Relaxed structures from a DFT study of an adatom of Sn on free-standing monolayer 2H-MoTe2

They can include metastable forms and reference structures, such as a clean host or a free molecule. Learned potentials proposed many of the starting structures, and made any amorphous part.

A slab (Mo36SnTe72, charge +2), relaxed in r2SCAN+rVV10:
109
Lattice="21.2375 0 0 -10.6187 18.3922 0 0 0 20" pbc="T T F"
Te 3.545 2.04 7.242
Te 7.082 2.046 7.219
Te 10.616 2.046 7.219
Te 14.154 2.04 7.242
Te -1.77 5.088 7.247
Te 1.773 5.106 7.227
Te 5.313 5.107 7.223
Te 8.849 5.106 7.219
Te 12.386 5.108 7.223
Te 15.925 5.106 7.227
Te -3.542 8.173 7.23
Te 0.003 8.173 7.23
Te 3.544 8.174 7.227
Te 7.086 8.173 7.242
Te 10.613 8.173 7.242
Te 14.154 8.174 7.227
Te -1.77 11.244 7.23
Te -5.328 11.251 7.247
Te 1.789 11.251 7.246
Te -3.541 14.31 7.227
Te 0.002 14.31 7.227
Te -5.311 17.378 7.242
Te -1.77 17.375 7.223
Te 1.772 17.378 7.242
Te 0.009 2.023 7.268
Te 17.69 2.023 7.268
Te 5.333 11.243 7.268
Te 8.849 11.232 7.265
Te 12.366 11.243 7.268
Te -7.093 14.324 7.268
Te 3.554 14.324 7.268
Te -8.842 17.375 7.265
Te 5.303 17.375 7.264
Te 7.108 14.321 7.382
Te 10.591 14.321 7.382
Te 8.849 17.338 7.383
Mo 7.086 0.009 9.024
Mo 10.613 0.009 9.024
Mo 1.783 3.076 9.041
Mo 5.32 3.067 9.024
Mo 8.849 3.066 9.018
Mo 12.378 3.067 9.024
Mo 15.915 3.076 9.04
Mo 0.007 6.127 9.028
Mo 3.543 6.129 9.023
Mo 7.084 6.121 9.024
Mo 10.615 6.121 9.024
Mo 14.155 6.129 9.023
Mo 17.691 6.127 9.028
Mo -1.77 9.197 9.023
Mo 1.778 9.194 9.028
Mo 5.308 9.18 9.04
Mo 12.391 9.18 9.041
Mo 15.921 9.193 9.028
Mo -3.54 12.271 9.028
Mo 0.001 12.27 9.028
Mo -5.294 15.334 9.041
Mo -1.77 15.332 9.023
Mo 1.755 15.335 9.04
Mo 0.064 0.003 9.1
Mo 3.547 0.005 9.059
Mo 14.152 0.004 9.058
Mo 17.634 0.003 9.1
Mo 19.468 3.043 9.058
Mo 8.849 9.188 9.059
Mo 7.11 12.206 9.1
Mo 10.589 12.206 9.101
Mo 3.56 12.274 9.057
Mo 14.138 12.274 9.058
Mo -8.815 15.382 9.101
Mo 5.277 15.382 9.1
Mo 8.849 15.327 9.23
Te 7.089 2.05 10.822
Te 10.61 2.05 10.822
Te 3.565 2.067 10.836
Te 14.134 2.067 10.836
Te -1.769 5.118 10.827
Te 1.78 5.125 10.83
Te 5.314 5.107 10.821
Te 8.849 5.099 10.822
Te 12.385 5.107 10.821
Te 15.919 5.125 10.83
Te 7.072 8.142 10.836
Te 10.626 8.142 10.836
Te -3.538 8.176 10.821
Te -0.001 8.176 10.821
Te 3.532 8.159 10.83
Te 14.167 8.159 10.83
Te -5.302 11.236 10.828
Te -1.769 11.239 10.821
Te 1.763 11.237 10.827
Te -3.521 14.307 10.83
Te -0.017 14.307 10.83
Te -5.277 17.381 10.836
Te -1.769 17.376 10.821
Te 1.738 17.381 10.836
Te 0.034 2.091 10.86
Te 17.664 2.091 10.86
Te 5.286 11.187 10.859
Te 8.849 11.167 10.911
Te 12.413 11.187 10.86
Te 6.943 14.227 10.892
Te 10.755 14.227 10.893
Te -7.021 14.311 10.86
Te 3.483 14.312 10.859
Te -8.786 17.407 10.912
Te 5.247 17.407 10.911
Te 8.849 17.527 10.891
Sn 8.849 15.328 12.781

A slab (Mo36SnTe72, charge +2, net moment 2 μB), relaxed in r2SCAN+rVV10:
109
Lattice="21.2375 0 0 -10.6187 18.3922 0 0 0 20" pbc="T T F"
Te 3.543 2.05 7.03
Te 7.079 2.048 7.019
Te 10.617 2.046 7.017
Te 14.152 2.045 7.02
Te 17.682 2.054 7.013
Te -1.773 5.109 7.027
Te 1.777 5.105 7.034
Te 5.312 5.111 7.032
Te 8.848 5.11 7.019
Te 12.383 5.113 7.017
Te 15.925 5.116 7.021
Te -3.542 8.177 7.021
Te 0.005 8.166 7.034
Te 3.543 8.172 7.025
Te 7.079 8.175 7.022
Te 10.619 8.176 7.019
Te 14.156 8.177 7.017
Te -5.307 11.241 7.019
Te -1.767 11.237 7.022
Te 1.773 11.239 7.026
Te 5.314 11.239 7.024
Te 8.85 11.238 7.031
Te 12.385 11.239 7.019
Te -7.082 14.301 7.025
Te -3.539 14.306 7.018
Te 0.005 14.306 7.021
Te 3.55 14.306 7.033
Te 7.088 14.302 7.034
Te 10.616 14.301 7.028
Te -8.843 17.368 7.012
Te -5.307 17.377 7.024
Te -1.769 17.369 7.02
Te 1.767 17.372 7.021
Te 5.309 17.376 7.027
Te 0.004 2.053 7.065
Te 8.845 17.363 7.064
Mo 3.533 0.001 8.822
Mo 7.086 0.009 8.818
Mo 10.615 0.005 8.817
Mo 14.154 0 8.822
Mo 17.672 0.04 8.83
Mo 1.807 3.078 8.848
Mo 5.315 3.063 8.828
Mo 8.847 3.065 8.818
Mo 12.385 3.07 8.816
Mo 15.917 3.073 8.82
Mo 19.42 3.07 8.831
Mo -3.54 6.136 8.823
Mo 0.001 6.115 8.832
Mo 3.541 6.134 8.831
Mo 7.087 6.135 8.822
Mo 10.615 6.135 8.817
Mo 14.152 6.134 8.816
Mo -1.773 9.193 8.822
Mo 1.78 9.195 8.825
Mo 5.31 9.198 8.823
Mo 8.85 9.189 8.822
Mo 12.389 9.198 8.818
Mo 15.924 9.199 8.818
Mo -3.536 12.264 8.818
Mo -0.001 12.264 8.82
Mo 3.546 12.255 8.824
Mo 7.078 12.259 8.83
Mo 10.625 12.261 8.828
Mo 14.156 12.252 8.818
Mo -8.853 15.333 8.821
Mo -5.309 15.329 8.817
Mo -1.77 15.323 8.817
Mo 1.773 15.332 8.821
Mo 5.324 15.336 8.831
Mo 8.858 15.29 8.848
Mo -10.583 18.373 8.829
Te 3.568 2.038 10.635
Te 7.09 2.044 10.623
Te 10.618 2.047 10.615
Te 14.145 2.049 10.616
Te -0.018 2.054 10.589
Te 17.664 2.064 10.639
Te -1.784 5.12 10.628
Te 1.783 5.128 10.637
Te 5.32 5.113 10.622
Te 8.853 5.108 10.618
Te 12.384 5.113 10.615
Te 15.917 5.12 10.616
Te -3.546 8.181 10.619
Te 0.002 8.175 10.618
Te 3.546 8.18 10.627
Te 7.081 8.175 10.622
Te 10.622 8.173 10.618
Te 14.156 8.175 10.616
Te -5.306 11.241 10.616
Te -1.769 11.24 10.618
Te 1.769 11.242 10.62
Te 5.309 11.234 10.626
Te 8.852 11.23 10.621
Te 12.394 11.232 10.622
Te -7.075 14.299 10.611
Te -3.54 14.306 10.616
Te 0.002 14.307 10.617
Te 3.542 14.305 10.618
Te 7.07 14.286 10.636
Te 10.639 14.285 10.636
Te -8.826 17.357 10.632
Te -5.301 17.372 10.613
Te -1.768 17.369 10.615
Te 1.762 17.374 10.618
Te 5.294 17.38 10.626
Te 8.833 17.382 10.589
Sn 20.435 0.464 12.988

A slab (Mo36SnTe72, net moment 2 μB), relaxed in r2SCAN+rVV10:
109
Lattice="21.2375 0 0 -10.6187 18.3922 0 0 0 20" pbc="T T F"
Te 7.082 2.044 6.846
Te 10.62 2.044 6.846
Te 0.006 2.058 6.828
Te 17.697 2.057 6.828
Te 1.774 5.115 6.845
Te 5.312 5.111 6.846
Te 8.851 5.109 6.85
Te 12.391 5.11 6.846
Te 15.93 5.114 6.845
Te -3.536 8.177 6.849
Te 0.002 8.177 6.849
Te 7.081 8.175 6.846
Te 10.622 8.174 6.846
Te -5.306 11.241 6.849
Te 5.309 11.238 6.846
Te 12.394 11.237 6.846
Te -3.537 14.305 6.85
Te 7.073 14.296 6.83
Te 10.63 14.296 6.829
Te -8.834 17.368 6.828
Te -5.303 17.37 6.845
Te 1.768 17.37 6.846
Te 5.299 17.368 6.829
Te 3.542 2.044 6.852
Te 14.161 2.044 6.852
Te -1.767 5.109 6.856
Te 3.541 8.177 6.852
Te 14.162 8.176 6.852
Te -1.767 11.241 6.855
Te 1.772 11.242 6.85
Te 8.852 11.241 6.853
Te -7.078 14.306 6.857
Te 0.003 14.305 6.85
Te 3.544 14.307 6.858
Te -1.767 17.37 6.852
Te 8.851 17.371 6.871
Mo 0.051 0.029 8.624
Mo 7.08 0.003 8.643
Mo 10.623 0.003 8.643
Mo 17.652 0.029 8.625
Mo 1.764 3.073 8.638
Mo 5.316 3.069 8.641
Mo 8.851 3.063 8.642
Mo 12.386 3.069 8.641
Mo 15.939 3.072 8.639
Mo 19.47 3.05 8.639
Mo -3.543 6.134 8.644
Mo 0.009 6.134 8.644
Mo 3.543 6.129 8.643
Mo 7.079 6.133 8.642
Mo 10.624 6.132 8.642
Mo 14.16 6.129 8.643
Mo -5.304 9.199 8.645
Mo -1.767 9.195 8.646
Mo 1.77 9.199 8.646
Mo 5.315 9.198 8.644
Mo 8.852 9.191 8.642
Mo 12.388 9.197 8.643
Mo -3.54 12.264 8.646
Mo 0.006 12.264 8.647
Mo 3.544 12.257 8.645
Mo 7.073 12.267 8.64
Mo 10.631 12.267 8.64
Mo 14.159 12.256 8.644
Mo -5.303 15.332 8.644
Mo -1.767 15.324 8.646
Mo 1.768 15.332 8.645
Mo 5.327 15.337 8.641
Mo 8.852 15.272 8.625
Mo 12.376 15.336 8.64
Mo -7.076 18.383 8.639
Mo 3.542 18.383 8.639
Te 8.852 17.372 10.343
Te 0.007 2.046 10.443
Te 3.541 2.044 10.428
Te 7.081 2.045 10.438
Te 10.621 2.045 10.438
Te 14.162 2.044 10.428
Te 17.697 2.046 10.443
Te -1.767 5.104 10.43
Te 1.774 5.11 10.439
Te 5.313 5.109 10.438
Te 8.851 5.109 10.434
Te 12.39 5.109 10.438
Te 15.929 5.11 10.439
Te -3.537 8.174 10.441
Te 0.003 8.175 10.441
Te 3.543 8.175 10.436
Te 7.083 8.174 10.439
Te 10.621 8.174 10.438
Te 14.16 8.174 10.436
Te -5.308 11.241 10.442
Te -1.767 11.241 10.439
Te 1.774 11.241 10.442
Te 5.313 11.239 10.441
Te 8.852 11.241 10.429
Te 12.39 11.238 10.44
Te -7.083 14.309 10.43
Te -3.538 14.307 10.442
Te 0.004 14.307 10.442
Te 3.549 14.31 10.431
Te 7.084 14.302 10.445
Te 10.62 14.302 10.444
Te -8.844 17.375 10.443
Te -5.306 17.373 10.439
Te -1.768 17.372 10.436
Te 1.772 17.373 10.44
Te 5.31 17.375 10.444
Sn 8.857 17.379 13.172

A slab (Mo36SnTe72), relaxed in r2SCAN+rVV10:
109
Lattice="21.2375 0 0 -10.6187 18.3922 0 0 0 20" pbc="T T F"
Te 0.001 2.055 7.047
Te 10.619 14.281 7.026
Te 3.54 2.037 7.095
Te 7.079 2.04 7.095
Te 10.619 2.041 7.088
Te 14.16 2.039 7.096
Te 17.698 2.036 7.095
Te -1.772 5.106 7.082
Te 1.773 5.107 7.082
Te 5.31 5.104 7.079
Te 8.849 5.104 7.082
Te 12.39 5.104 7.082
Te 15.928 5.104 7.079
Te -3.537 8.173 7.081
Te 0.001 8.174 7.077
Te 3.538 8.173 7.081
Te 7.076 8.17 7.077
Te 10.619 8.168 7.069
Te 14.163 8.17 7.077
Te -5.304 11.239 7.076
Te -1.769 11.243 7.088
Te 1.77 11.244 7.088
Te 5.305 11.239 7.077
Te 8.846 11.235 7.078
Te 12.392 11.235 7.077
Te -7.079 14.305 7.093
Te -3.545 14.311 7.101
Te 0.001 14.309 7.093
Te 3.546 14.311 7.102
Te 7.08 14.305 7.093
Te -8.843 17.359 7.123
Te -5.307 17.378 7.094
Te -1.769 17.37 7.098
Te 1.771 17.37 7.098
Te 5.309 17.378 7.094
Te 8.845 17.359 7.124
Mo 3.57 0.013 8.904
Mo 10.62 0.004 8.89
Mo 17.668 0.013 8.904
Mo 0.001 0.071 8.872
Mo -1.751 3.057 8.874
Mo 1.753 3.057 8.873
Mo 5.309 3.072 8.885
Mo 8.852 3.065 8.883
Mo 12.386 3.065 8.883
Mo 15.93 3.072 8.885
Mo 0.001 6.133 8.872
Mo 3.546 6.128 8.875
Mo 7.077 6.128 8.874
Mo 10.619 6.131 8.872
Mo 14.162 6.127 8.874
Mo 17.692 6.128 8.875
Mo -5.307 9.198 8.873
Mo -1.766 9.193 8.876
Mo 1.767 9.194 8.876
Mo 5.308 9.198 8.873
Mo 8.853 9.186 8.866
Mo 12.386 9.186 8.866
Mo -7.071 12.25 8.875
Mo -3.544 12.256 8.883
Mo 0.001 12.265 8.884
Mo 3.545 12.256 8.883
Mo 7.071 12.25 8.875
Mo 10.62 12.276 8.86
Mo -5.313 15.347 8.893
Mo -1.767 15.326 8.892
Mo 1.768 15.327 8.892
Mo 5.315 15.347 8.894
Mo 8.911 15.26 8.872
Mo 12.327 15.261 8.871
Mo -3.539 18.39 8.894
Mo 3.54 18.389 8.895
Te 10.619 2.048 10.682
Te 0.001 2.055 10.7
Te 3.537 2.063 10.683
Te 7.082 2.05 10.68
Te 14.157 2.05 10.68
Te 17.702 2.062 10.684
Te -1.768 5.109 10.666
Te 1.769 5.109 10.667
Te 5.312 5.116 10.676
Te 8.85 5.114 10.67
Te 12.388 5.114 10.67
Te 15.927 5.116 10.676
Te -3.539 8.173 10.667
Te 0.001 8.171 10.671
Te 3.54 8.173 10.667
Te 7.081 8.175 10.664
Te 10.619 8.173 10.666
Te 14.157 8.175 10.664
Te -5.311 11.232 10.677
Te -1.77 11.235 10.674
Te 1.771 11.235 10.674
Te 5.312 11.232 10.677
Te 8.855 11.232 10.658
Te 12.384 11.232 10.658
Te -7.096 14.294 10.664
Te -3.545 14.301 10.679
Te 0.001 14.301 10.687
Te 3.546 14.301 10.679
Te 7.097 14.294 10.665
Te 10.619 14.287 10.726
Te -8.869 17.349 10.655
Te 8.871 17.349 10.654
Te -5.293 17.373 10.701
Te -1.764 17.37 10.686
Te 1.766 17.37 10.687
Te 5.294 17.373 10.702
Sn 10.619 17.353 12.974

A slab (Mo36SnTe72, net moment 2 μB), relaxed in r2SCAN+rVV10:
109
Lattice="21.2375 0 0 -10.6187 18.3922 0 0 0 20" pbc="T T F"
Te 7.082 2.046 6.845
Te 10.62 2.046 6.845
Te 0.006 2.059 6.829
Te 17.696 2.059 6.829
Te 1.773 5.116 6.845
Te 5.311 5.112 6.845
Te 8.851 5.111 6.849
Te 12.39 5.112 6.845
Te 15.929 5.115 6.845
Te -3.537 8.177 6.849
Te 0.001 8.177 6.849
Te 7.08 8.176 6.845
Te 10.621 8.176 6.845
Te -5.307 11.242 6.849
Te 1.771 11.242 6.849
Te 5.308 11.239 6.845
Te 12.393 11.239 6.845
Te -3.537 14.307 6.849
Te 0.002 14.307 6.849
Te 7.072 14.298 6.828
Te 10.629 14.298 6.829
Te -8.834 17.37 6.829
Te -5.303 17.372 6.845
Te 1.768 17.372 6.845
Te 5.298 17.37 6.829
Te 3.541 2.046 6.852
Te 14.161 2.046 6.852
Te -1.768 5.11 6.856
Te 3.54 8.177 6.851
Te 14.161 8.177 6.851
Te -1.768 11.242 6.854
Te 8.851 11.243 6.852
Te -7.079 14.308 6.856
Te 3.543 14.308 6.856
Te -1.768 17.371 6.851
Te 8.851 17.373 6.871
Mo 0.051 0.031 8.625
Mo 7.079 0.004 8.642
Mo 10.623 0.004 8.642
Mo 17.651 0.031 8.625
Mo 1.763 3.074 8.639
Mo 5.316 3.07 8.64
Mo 8.851 3.065 8.641
Mo 12.386 3.07 8.64
Mo 15.939 3.074 8.639
Mo 19.47 3.05 8.64
Mo -3.544 6.135 8.644
Mo 0.008 6.135 8.644
Mo 3.542 6.131 8.642
Mo 7.079 6.135 8.641
Mo 10.623 6.134 8.641
Mo 14.159 6.13 8.642
Mo -5.305 9.2 8.645
Mo -1.768 9.195 8.646
Mo 1.769 9.2 8.645
Mo 5.314 9.199 8.642
Mo 8.851 9.193 8.64
Mo 12.388 9.199 8.642
Mo -7.079 12.258 8.644
Mo -3.54 12.265 8.646
Mo 0.005 12.265 8.646
Mo 3.543 12.258 8.644
Mo 7.072 12.269 8.639
Mo 10.63 12.268 8.639
Mo -5.303 15.333 8.644
Mo -1.768 15.326 8.645
Mo 1.767 15.334 8.644
Mo 5.326 15.338 8.64
Mo 8.851 15.273 8.625
Mo 12.376 15.338 8.64
Mo -7.076 18.384 8.639
Mo 3.541 18.384 8.639
Te 8.851 17.373 10.342
Te 0.006 2.047 10.444
Te 3.541 2.046 10.428
Te 7.081 2.047 10.437
Te 10.621 2.047 10.437
Te 14.161 2.046 10.428
Te 17.695 2.047 10.444
Te -1.768 5.104 10.43
Te 1.774 5.112 10.439
Te 5.312 5.111 10.437
Te 8.851 5.111 10.433
Te 12.39 5.111 10.437
Te 15.928 5.111 10.439
Te -3.538 8.176 10.441
Te 0.002 8.176 10.441
Te 3.542 8.176 10.435
Te 7.082 8.176 10.437
Te 10.62 8.176 10.437
Te 14.159 8.176 10.435
Te -5.308 11.242 10.441
Te -1.768 11.242 10.438
Te 1.773 11.242 10.441
Te 5.312 11.24 10.439
Te 8.851 11.243 10.428
Te 12.39 11.24 10.439
Te -7.083 14.311 10.43
Te -3.538 14.308 10.441
Te 0.003 14.308 10.441
Te 3.547 14.311 10.43
Te 7.082 14.303 10.444
Te 10.619 14.303 10.444
Te -8.844 17.376 10.444
Te -5.306 17.374 10.439
Te -1.768 17.374 10.435
Te 1.771 17.374 10.439
Te 5.308 17.376 10.444
Sn 8.846 17.377 13.172

A slab (Mo36SnTe72, charge +1, net moment 1 μB), relaxed in r2SCAN+rVV10:
109
Lattice="21.2375 0 0 -10.6187 18.3922 0 0 0 20" pbc="T T F"
Te 0.001 2.05 7.035
Te 7.083 2.044 7.049
Te 10.62 2.044 7.041
Te -1.774 5.106 7.04
Te 1.775 5.106 7.04
Te 5.314 5.106 7.036
Te 8.851 5.106 7.034
Te 12.388 5.105 7.034
Te 15.925 5.105 7.036
Te -3.54 8.173 7.033
Te 0.001 8.173 7.032
Te 3.541 8.173 7.034
Te 7.079 8.171 7.031
Te 10.619 8.169 7.027
Te 14.159 8.17 7.031
Te -5.308 11.238 7.034
Te -1.77 11.243 7.039
Te 1.772 11.244 7.039
Te 5.309 11.239 7.035
Te 8.847 11.234 7.038
Te 12.391 11.233 7.037
Te -7.079 14.302 7.05
Te 0.001 14.312 7.045
Te 10.62 14.288 7.03
Te -1.767 17.375 7.048
Te 1.771 17.374 7.048
Te 3.55 2.043 7.05
Te 14.158 2.043 7.051
Te 17.69 2.042 7.051
Te -3.545 14.314 7.053
Te 3.548 14.315 7.054
Te 7.082 14.303 7.052
Te -8.838 17.369 7.086
Te -5.306 17.382 7.056
Te 5.31 17.382 7.058
Te 8.841 17.369 7.089
Mo 0.002 0.039 8.849
Mo 7.086 0.002 8.85
Mo 10.621 0.006 8.843
Mo 1.772 3.06 8.839
Mo 5.314 3.073 8.845
Mo 8.854 3.068 8.838
Mo 12.386 3.068 8.839
Mo 15.927 3.073 8.846
Mo 19.467 3.06 8.84
Mo 0.001 6.129 8.83
Mo 3.547 6.13 8.832
Mo 7.082 6.13 8.83
Mo 10.62 6.131 8.828
Mo 14.157 6.129 8.83
Mo 17.692 6.13 8.831
Mo -5.31 9.194 8.829
Mo -1.769 9.194 8.829
Mo 1.771 9.194 8.829
Mo 5.312 9.195 8.829
Mo 8.852 9.187 8.827
Mo 12.387 9.187 8.827
Mo -7.074 12.253 8.837
Mo -3.544 12.259 8.836
Mo 0.001 12.264 8.836
Mo 3.545 12.26 8.837
Mo 7.076 12.255 8.838
Mo 10.62 12.254 8.836
Mo -1.768 15.333 8.844
Mo 1.77 15.333 8.845
Mo 12.368 15.281 8.849
Mo 3.569 0.025 8.867
Mo 14.154 0.001 8.852
Mo 17.673 0.025 8.87
Mo -5.32 15.34 8.851
Mo 5.323 15.34 8.853
Mo 8.874 15.282 8.851
Te 10.62 2.05 10.638
Te 0.001 2.074 10.646
Te 7.09 2.053 10.639
Te 14.151 2.053 10.64
Te -1.773 5.117 10.626
Te 1.774 5.117 10.627
Te 5.317 5.122 10.634
Te 8.853 5.114 10.628
Te 12.386 5.114 10.629
Te 15.922 5.122 10.634
Te -3.54 8.175 10.625
Te 0.001 8.174 10.625
Te 3.541 8.175 10.625
Te 7.081 8.172 10.625
Te 10.619 8.17 10.626
Te 14.158 8.172 10.624
Te -5.306 11.229 10.632
Te -1.769 11.237 10.627
Te 1.77 11.237 10.628
Te 5.308 11.23 10.633
Te 8.848 11.222 10.627
Te 12.392 11.221 10.627
Te -7.075 14.284 10.64
Te -3.54 14.303 10.634
Te 0 14.303 10.637
Te 3.541 14.303 10.636
Te 7.078 14.284 10.642
Te -8.846 17.347 10.603
Te 8.852 17.346 10.607
Te -1.76 17.372 10.643
Te 1.762 17.372 10.644
Te 3.553 2.073 10.651
Te 17.688 2.073 10.654
Te 10.621 14.262 10.659
Te -5.283 17.375 10.655
Te 5.287 17.375 10.658
Sn 10.625 17.481 12.973

A slab (Mo36SnTe72, charge +1, net moment 3 μB), relaxed in r2SCAN+rVV10:
109
Lattice="21.2375 0 0 -10.6187 18.3922 0 0 0 20" pbc="T T F"
Te 7.062 2.045 6.847
Te 10.605 2.045 6.842
Te 14.143 2.043 6.842
Te 17.682 2.044 6.846
Te -0.017 2.059 6.823
Te 3.529 2.058 6.825
Te -1.785 5.112 6.843
Te 5.297 5.115 6.842
Te 8.834 5.11 6.842
Te 12.372 5.11 6.843
Te 15.914 5.112 6.842
Te -3.555 8.177 6.845
Te -0.014 8.178 6.846
Te 3.524 8.175 6.846
Te 7.061 8.176 6.845
Te 10.603 8.176 6.842
Te 14.144 8.173 6.842
Te -5.321 11.239 6.842
Te -1.783 11.239 6.846
Te 1.753 11.241 6.848
Te 5.294 11.242 6.846
Te 8.831 11.236 6.842
Te 12.372 11.242 6.847
Te -7.084 14.295 6.824
Te -0.014 14.306 6.846
Te 3.524 14.304 6.846
Te 10.594 14.297 6.825
Te -5.309 17.369 6.824
Te -1.78 17.369 6.842
Te 1.753 17.37 6.845
Te 5.291 17.371 6.843
Te 8.821 17.365 6.823
Te 1.754 5.11 6.851
Te -3.557 14.307 6.852
Te 7.063 14.306 6.85
Te -8.865 17.372 6.869
Mo 3.576 0.028 8.622
Mo 10.602 0.004 8.64
Mo 14.141 -0.001 8.64
Mo 21.167 0.033 8.621
Mo 1.756 3.053 8.638
Mo 5.286 3.074 8.637
Mo 8.836 3.066 8.638
Mo 12.376 3.067 8.639
Mo 15.909 3.07 8.639
Mo 19.461 3.066 8.637
Mo -0.021 6.135 8.642
Mo 3.529 6.13 8.642
Mo 7.068 6.133 8.64
Mo 10.602 6.134 8.639
Mo 14.142 6.129 8.639
Mo 17.684 6.132 8.641
Mo -1.785 9.195 8.643
Mo 1.757 9.197 8.644
Mo 5.292 9.2 8.643
Mo 8.832 9.194 8.64
Mo 12.376 9.194 8.639
Mo 15.911 9.198 8.641
Mo -3.553 12.257 8.642
Mo -0.017 12.264 8.644
Mo 3.524 12.26 8.644
Mo 7.068 12.258 8.642
Mo 10.594 12.269 8.637
Mo 14.149 12.265 8.637
Mo -5.34 15.338 8.638
Mo -1.782 15.33 8.642
Mo 1.758 15.328 8.643
Mo 5.289 15.332 8.642
Mo 8.844 15.333 8.638
Mo 12.376 15.268 8.622
Mo -3.552 18.385 8.637
Mo 7.069 18.385 8.637
Te -8.865 17.372 10.344
Te -0.017 2.045 10.445
Te 3.53 2.045 10.443
Te 7.062 2.045 10.429
Te 10.605 2.047 10.436
Te 14.143 2.044 10.436
Te 17.682 2.044 10.43
Te -1.786 5.108 10.437
Te 1.754 5.105 10.432
Te 5.298 5.111 10.438
Te 8.835 5.108 10.437
Te 12.372 5.11 10.435
Te 15.913 5.111 10.437
Te -3.557 8.175 10.437
Te -0.014 8.176 10.441
Te 3.525 8.173 10.44
Te 7.063 8.175 10.438
Te 10.605 8.176 10.436
Te 14.143 8.173 10.437
Te -5.325 11.24 10.438
Te -1.785 11.239 10.44
Te 1.753 11.241 10.44
Te 5.296 11.242 10.44
Te 8.835 11.237 10.438
Te 12.372 11.242 10.429
Te -7.095 14.302 10.444
Te -3.561 14.309 10.431
Te -0.015 14.308 10.44
Te 3.525 14.305 10.44
Te 7.067 14.309 10.432
Te 10.605 14.303 10.443
Te -5.32 17.376 10.444
Te -1.783 17.372 10.438
Te 1.753 17.373 10.438
Te 5.294 17.374 10.437
Te 8.833 17.372 10.444
Sn -8.872 17.38 13.177

A slab (Mo36SnTe72, charge +1, net moment 1 μB), relaxed in HSE06:
109
Lattice="21.0747 0 0 -10.5374 18.2512 0 0 0 20" pbc="T T F"
Te 0.001 2.035 7.024
Te 3.521 2.026 7.041
Te 7.026 2.028 7.038
Te 10.538 2.029 7.028
Te 14.049 2.028 7.037
Te 17.555 2.026 7.04
Te -1.76 5.067 7.03
Te 1.761 5.067 7.03
Te 5.272 5.068 7.025
Te 8.783 5.067 7.025
Te 12.293 5.067 7.024
Te 15.803 5.068 7.025
Te -3.513 8.112 7.024
Te 0 8.111 7.022
Te 3.513 8.111 7.024
Te 7.025 8.108 7.022
Te 10.538 8.106 7.019
Te 14.051 8.108 7.023
Te 8.78 11.148 7.029
Te 12.296 11.148 7.029
Te -5.268 11.153 7.024
Te -1.757 11.158 7.028
Te 1.758 11.158 7.027
Te 5.268 11.153 7.024
Te -7.027 14.193 7.04
Te -3.52 14.204 7.041
Te 0 14.202 7.031
Te 3.521 14.205 7.041
Te 7.028 14.193 7.039
Te 10.538 14.179 7.02
Te -5.269 17.249 7.044
Te -1.756 17.241 7.034
Te 1.756 17.241 7.034
Te 5.27 17.249 7.044
Te -8.772 17.237 7.075
Te 8.773 17.237 7.075
Mo 0.001 0.04 8.83
Mo 7.029 0.001 8.83
Mo 10.538 0.005 8.821
Mo 14.046 0 8.829
Mo 17.537 0.023 8.85
Mo 1.757 3.037 8.822
Mo 8.785 3.044 8.819
Mo 12.29 3.044 8.819
Mo 19.318 3.036 8.821
Mo 5.271 3.05 8.826
Mo 15.805 3.05 8.826
Mo 0.001 6.084 8.813
Mo 3.519 6.084 8.814
Mo 7.026 6.082 8.813
Mo 10.538 6.084 8.811
Mo 14.049 6.082 8.812
Mo 17.556 6.084 8.814
Mo -5.269 9.126 8.812
Mo -1.755 9.125 8.811
Mo 1.756 9.125 8.811
Mo 5.27 9.126 8.812
Mo 8.783 9.117 8.811
Mo 12.292 9.117 8.811
Mo -7.02 12.16 8.82
Mo -3.518 12.166 8.817
Mo 0.001 12.172 8.815
Mo 3.518 12.166 8.817
Mo 7.021 12.16 8.819
Mo 10.538 12.161 8.818
Mo -5.281 15.223 8.832
Mo -1.755 15.215 8.823
Mo 1.755 15.215 8.822
Mo 5.282 15.223 8.831
Mo 8.805 15.167 8.832
Mo 12.271 15.167 8.832
Mo 3.538 0.023 8.85
Te 7.034 2.036 10.611
Te 10.538 2.033 10.61
Te 14.042 2.036 10.611
Te 0 2.058 10.622
Te 3.525 2.058 10.625
Te 17.551 2.058 10.624
Te -1.759 5.078 10.6
Te 1.76 5.079 10.601
Te 5.275 5.082 10.608
Te 8.784 5.074 10.603
Te 12.292 5.074 10.603
Te 15.801 5.082 10.608
Te -3.512 8.114 10.6
Te 0 8.113 10.6
Te 3.513 8.114 10.599
Te 7.026 8.109 10.6
Te 10.538 8.106 10.602
Te 14.05 8.109 10.599
Te -5.265 11.145 10.607
Te 5.266 11.145 10.607
Te 8.779 11.136 10.602
Te 12.297 11.136 10.602
Te -1.755 11.152 10.601
Te 1.756 11.153 10.601
Te -7.022 14.175 10.614
Te -3.513 14.194 10.606
Te 0.001 14.194 10.609
Te 3.514 14.195 10.606
Te 7.023 14.176 10.614
Te 10.538 14.155 10.633
Te -8.785 17.216 10.581
Te -5.244 17.241 10.629
Te -1.747 17.239 10.614
Te 1.748 17.239 10.614
Te 5.245 17.241 10.628
Te 8.786 17.216 10.581
Sn 10.538 17.327 12.981
